Relaxed crystal structures

Mg2TiO4 (P4122), relaxed in r2SCANh:
{"group": "P4_122", "cell": {"a": 5.963, "c": 8.373}, "sites": [["Mg", "4a", 0, 0.2482, 0], ["Mg", "4c", 0.2521, 0.2521, 0.375], ["Ti", "4b", 0.5, 0.2367, 0], ["O", "8d", 0.0267, 0.263, 0.7521], ["O", "8d", 0.2609, 0.4829, 0.9832]]}

Mg16HfTi7O32 (C2), relaxed in r2SCANh:
{"group": "C2", "cell": {"a": 11.976, "b": 11.963, "c": 10.303, "beta": 125.31}, "sites": [["Mg", "2a", 0, 0, 0], ["Mg", "2a", 0, 0.495, 0], ["Mg", "4c", 0.0613, 0.4962, 0.374], ["Mg", "4c", 0.062, 0.9936, 0.3745], ["Mg", "4c", 0.0641, 0.2473, 0.8774], ["Mg", "4c", 0.0657, 0.7471, 0.8764], ["Mg", "4c", 0.2445, 0.62, 0.2476], ["Mg", "4c", 0.2459, 0.7445, 0.4977], ["Mg", "4c", 0.25, 0.1209, 0.251], ["Hf", "2b", 0, 0.2417, 0.5], ["Ti", "2b", 0, 0.7398, 0.5], ["Ti", "4c", 0.2371, 0.8716, 0.2435], ["Ti", "4c", 0.2433, 0.3708, 0.2503], ["Ti", "4c", 0.2498, 0.5035, 0.0005], ["O", "4c", 0.1181, 0.6345, 0.5019], ["O", "4c", 0.1251, 0.7515, 0.7329], ["O", "4c", 0.1277, 0.862, 0.5171], ["O", "4c", 0.1292, 0.1295, 0.5052], ["O", "4c", 0.1313, 0.6066, 0.001], ["O", "4c", 0.1342, 0.1083, 0.0036], ["O", "4c", 0.1341, 0.2515, 0.7448], ["O", "4c", 0.1347, 0.366, 0.5199], ["O", "4c", 0.1353, 0.488, 0.2455], ["O", "4c", 0.1349, 0.9905, 0.2443], ["O", "4c", 0.1364, 0.7531, 0.2498], ["O", "4c", 0.1364, 0.8812, 0.0146], ["O", "4c", 0.1396, 0.2526, 0.2524], ["O", "4c", 0.1402, 0.3793, 0.0181], ["O", "4c", 0.1424, 0.991, 0.7671], ["O", "4c", 0.1427, 0.4897, 0.7677]]}

Mg16Ti7SiO32 (C2), relaxed in r2SCANh:
{"group": "C2", "cell": {"a": 11.876, "b": 11.876, "c": 10.214, "beta": 125.37}, "sites": [["Mg", "2a", 0, 0, 0], ["Mg", "2a", 0, 0.4968, 0], ["Mg", "4c", 0.0005, 0.3739, 0.2563], ["Mg", "4c", 0.0007, 0.8746, 0.2493], ["Mg", "4c", 0.1826, 0.4958, 0.6207], ["Mg", "4c", 0.1848, 0.0031, 0.6232], ["Mg", "4c", 0.1887, 0.2487, 0.1275], ["Mg", "4c", 0.1925, 0.7488, 0.1292], ["Mg", "4c", 0.2477, 0.2517, 0.5023], ["Ti", "2b", 0, 0.7567, 0.5], ["Ti", "4c", 0.0056, 0.1254, 0.2512], ["Ti", "4c", 0.0069, 0.6246, 0.2501], ["Ti", "4c", 0.2489, 0.4925, 0.9997], ["Si", "2b", 0, 0.2515, 0.5], ["O", "4c", 0.1033, 0.244, 0.7174], ["O", "4c", 0.104, 0.1401, 0.4885], ["O", "4c", 0.1081, 0.7445, 0.7337], ["O", "4c", 0.109, 0.3538, 0.4997], ["O", "4c", 0.1114, 0.5049, 0.2503], ["O", "4c", 0.1122, 0.2433, 0.254], ["O", "4c", 0.1122, 0.6327, 0.4837], ["O", "4c", 0.1122, 0.7435, 0.2513], ["O", "4c", 0.113, 0.0073, 0.2542], ["O", "4c", 0.1184, 0.8619, 0.4979], ["O", "4c", 0.1214, 0.1183, 0.9809], ["O", "4c", 0.1228, 0.6156, 0.9852], ["O", "4c", 0.125, 0.0041, 0.7667], ["O", "4c", 0.1254, 0.506, 0.7665], ["O", "4c", 0.1298, 0.3862, 0.9954], ["O", "4c", 0.1303, 0.8887, 0.9996]]}

PbMg16Ti7O32 (C2), relaxed in r2SCANh:
{"group": "C2", "cell": {"a": 11.996, "b": 11.979, "c": 10.319, "beta": 125.22}, "sites": [["Pb", "2a", 0, 0, 0], ["Mg", "2b", 0, 0.2519, 0.5], ["Mg", "2b", 0, 0.7595, 0.5], ["Mg", "4c", 0.0606, 0.2546, 0.8728], ["Mg", "4c", 0.0612, 0.7504, 0.8737], ["Mg", "4c", 0.0639, 0.0051, 0.3783], ["Mg", "4c", 0.0668, 0.5047, 0.3767], ["Mg", "4c", 0.2431, 0.3779, 0.7466], ["Mg", "4c", 0.2449, 0.5027, 0.9969], ["Mg", "4c", 0.2494, 0.3787, 0.2481], ["Ti", "2a", 0, 0.4977, 0], ["Ti", "4c", 0.2332, 0.6298, 0.7395], ["Ti", "4c", 0.2432, 0.1286, 0.7504], ["Ti", "4c", 0.2493, 0.2618, 0.5004], ["O", "4c", 0.1175, 0.3925, 0.0015], ["O", "4c", 0.1251, 0.5092, 0.2327], ["O", "4c", 0.1275, 0.6198, 0.0176], ["O", "4c", 0.1304, 0.3638, 0.5], ["O", "4c", 0.1345, 0.2453, 0.7442], ["O", "4c", 0.1345, 0.5114, 0.7485], ["O", "4c", 0.1339, 0.7487, 0.7432], ["O", "4c", 0.1351, 0.6394, 0.5135], ["O", "4c", 0.1349, 0.8662, 0.5045], ["O", "4c", 0.1363, 0.8838, 0.0083], ["O", "4c", 0.1394, 0.1262, 0.021], ["O", "4c", 0.1397, 0.0105, 0.7524], ["O", "4c", 0.1406, 0.0085, 0.2533], ["O", "4c", 0.1408, 0.137, 0.5186], ["O", "4c", 0.1435, 0.247, 0.2682], ["O", "4c", 0.1428, 0.749, 0.2677]]}

Mg16Ti7SnO32 (C2), relaxed in r2SCANh:
{"group": "C2", "cell": {"a": 11.966, "b": 11.954, "c": 10.3, "beta": 125.31}, "sites": [["Mg", "2a", 0, 0, 0], ["Mg", "2a", 0, 0.495, 0], ["Mg", "4c", 0.0607, 0.4955, 0.3736], ["Mg", "4c", 0.0613, 0.9942, 0.3753], ["Mg", "4c", 0.0637, 0.2468, 0.8765], ["Mg", "4c", 0.0652, 0.7466, 0.8755], ["Mg", "4c", 0.2467, 0.6201, 0.2495], ["Mg", "4c", 0.2474, 0.7441, 0.4985], ["Mg", "4c", 0.2498, 0.6206, 0.7489], ["Ti", "2b", 0, 0.7393, 0.5], ["Ti", "4c", 0.236, 0.8713, 0.2421], ["Ti", "4c", 0.2432, 0.3706, 0.2503], ["Ti", "4c", 0.2492, 0.5035, 0.0004], ["Sn", "2b", 0, 0.2436, 0.5], ["O", "4c", 0.1183, 0.6341, 0.5017], ["O", "4c", 0.1251, 0.751, 0.7329], ["O", "4c", 0.1284, 0.13, 0.5056], ["O", "4c", 0.1279, 0.8618, 0.5173], ["O", "4c", 0.1315, 0.6067, 0.0013], ["O", "4c", 0.1329, 0.2508, 0.7434], ["O", "4c", 0.1327, 0.3647, 0.5181], ["O", "4c", 0.1339, 0.1077, 0.0035], ["O", "4c", 0.1356, 0.488, 0.2457], ["O", "4c", 0.1364, 0.8801, 0.015], ["O", "4c", 0.1356, 0.9899, 0.2458], ["O", "4c", 0.1365, 0.7529, 0.25], ["O", "4c", 0.1397, 0.2522, 0.2519], ["O", "4c", 0.14, 0.3791, 0.0175], ["O", "4c", 0.1424, 0.9903, 0.7676], ["O", "4c", 0.1431, 0.4895, 0.768]]}

Mg16ZrTi7O32 (C2), relaxed in r2SCANh:
{"group": "C2", "cell": {"a": 11.981, "b": 11.966, "c": 10.305, "beta": 125.29}, "sites": [["Mg", "2a", 0, 0, 0], ["Mg", "2a", 0, 0.4946, 0], ["Mg", "4c", 0.0613, 0.4961, 0.374], ["Mg", "4c", 0.062, 0.9931, 0.3741], ["Mg", "4c", 0.0642, 0.2472, 0.8776], ["Mg", "4c", 0.0661, 0.7469, 0.8767], ["Mg", "4c", 0.2436, 0.6198, 0.2469], ["Mg", "4c", 0.2453, 0.7444, 0.4973], ["Mg", "4c", 0.25, 0.1207, 0.2511], ["Zr", "2b", 0, 0.2407, 0.5], ["Ti", "2b", 0, 0.7397, 0.5], ["Ti", "4c", 0.2369, 0.8715, 0.2434], ["Ti", "4c", 0.2433, 0.3706, 0.2503], ["Ti", "4c", 0.2499, 0.5033, 0.0005], ["O", "4c", 0.1179, 0.6343, 0.5018], ["O", "4c", 0.1252, 0.7513, 0.7329], ["O", "4c", 0.1276, 0.8618, 0.5171], ["O", "4c", 0.1304, 0.1288, 0.5057], ["O", "4c", 0.1311, 0.6063, 0.0008], ["O", "4c", 0.1344, 0.1083, 0.0037], ["O", "4c", 0.1353, 0.2514, 0.7461], ["O", "4c", 0.1351, 0.4877, 0.2453], ["O", "4c", 0.1346, 0.9905, 0.2438], ["O", "4c", 0.1359, 0.3662, 0.5206], ["O", "4c", 0.136, 0.753, 0.2495], ["O", "4c", 0.1362, 0.8813, 0.0143], ["O", "4c", 0.1396, 0.2525, 0.2526], ["O", "4c", 0.1404, 0.3791, 0.0183], ["O", "4c", 0.1425, 0.991, 0.767], ["O", "4c", 0.1428, 0.4894, 0.7677]]}

Mg16Ti7GeO32 (C2), relaxed in r2SCANh:
{"group": "C2", "cell": {"a": 11.907, "b": 11.905, "c": 10.262, "beta": 125.42}, "sites": [["Mg", "2a", 0, 0, 0], ["Mg", "2a", 0, 0.4997, 0], ["Mg", "4c", 0.0012, 0.376, 0.2539], ["Mg", "4c", 0.0008, 0.8762, 0.2499], ["Mg", "4c", 0.184, 0.4998, 0.6227], ["Mg", "4c", 0.1856, 0.0034, 0.6247], ["Mg", "4c", 0.189, 0.2504, 0.1264], ["Mg", "4c", 0.19, 0.7504, 0.1269], ["Mg", "4c", 0.2489, 0.253, 0.5011], ["Ti", "2b", 0, 0.7581, 0.5], ["Ti", "4c", 0.0058, 0.1265, 0.2477], ["Ti", "4c", 0.0069, 0.6263, 0.2502], ["Ti", "4c", 0.2489, 0.4939, 0.9998], ["Ge", "2b", 0, 0.2534, 0.5], ["O", "4c", 0.1065, 0.2458, 0.7275], ["O", "4c", 0.1081, 0.1379, 0.486], ["O", "4c", 0.1081, 0.746, 0.7332], ["O", "4c", 0.1109, 0.5074, 0.2486], ["O", "4c", 0.1119, 0.0083, 0.2509], ["O", "4c", 0.1116, 0.6346, 0.4832], ["O", "4c", 0.112, 0.745, 0.2514], ["O", "4c", 0.1127, 0.2446, 0.2526], ["O", "4c", 0.1143, 0.3602, 0.4979], ["O", "4c", 0.1177, 0.8633, 0.498], ["O", "4c", 0.1214, 0.1189, 0.9823], ["O", "4c", 0.1226, 0.6175, 0.9842], ["O", "4c", 0.125, 0.0062, 0.7674], ["O", "4c", 0.1255, 0.5074, 0.7672], ["O", "4c", 0.1299, 0.3887, 0.9966], ["O", "4c", 0.1303, 0.8899, 0.9984]]}
